Relaxed point defects in K2In7Bi (P4mm)

Each is one defect in a periodic cell, named by the atoms that it adds and removes. Nearby atoms may have rearranged, and its site needn't be the most stable one. Unless it was free, the lattice is the bulk crystal's, which may come from another functional.

One In vacancy (Bi5In34K10), relaxed in r2SCAN+rVV10:
49
Lattice="-4.9979 0 -12.4312 14.9937 -4.9979 12.4312 -19.9916 -4.9979 -12.4312" pbc="T T T"
Bi -19.94 -4.959 -20.067
K -17.504 -7.425 -18.654
In -19.962 -4.776 -17.091
In -14.99 -4.777 -17.074
In -15.045 -7.329 -15.49
In -17.485 -5.168 -15.477
In -12.464 -5.115 -15.501
In -12.506 -7.658 -13.879
In -12.448 -2.641 -13.849
K -14.795 -5.044 -12.568
K -10.002 -5.106 -12.451
In -12.508 -7.532 -11.006
In -7.498 -2.67 -10.997
In -7.503 -8.386 -10.931
In -7.482 -5.379 -9.63
In -9.953 -7.651 -9.529
In -5.052 -7.603 -9.54
In -4.969 -2.444 -9.504
In -12.455 -4.98 -9.418
In -9.998 -2.534 -9.444
Bi -9.898 -5.064 -7.656
Bi -4.989 -5.012 -7.718
K -7.491 -7.493 -6.206
K -2.479 -7.431 -6.226
K -7.511 -2.433 -6.202
K -2.508 -2.369 -6.25
In -4.974 -4.788 -4.683
In -0.037 -4.754 -4.619
In -4.969 -7.324 -3.074
In 0.004 -7.311 -3.059
In -4.989 -2.324 -3.11
In 0.033 -2.309 -3.051
In -2.516 -5.196 -2.985
In 2.458 -5.06 -2.95
In -2.481 -7.767 -1.35
In -2.51 -2.695 -1.438
In 2.493 -2.604 -1.265
K -0.208 -0.076 -0.134
K -0.017 -5.071 -0.034
K 5.025 -5.037 -0.018
In 2.49 -7.403 1.436
In 2.49 -1.724 1.519
In 2.489 -4.681 2.797
In 4.949 -2.395 2.938
In 7.482 -5.063 3.021
Bi 9.966 -5.01 4.81
Bi 4.928 -4.946 4.785
In 9.888 -4.767 7.78
In 12.458 -5.122 9.324
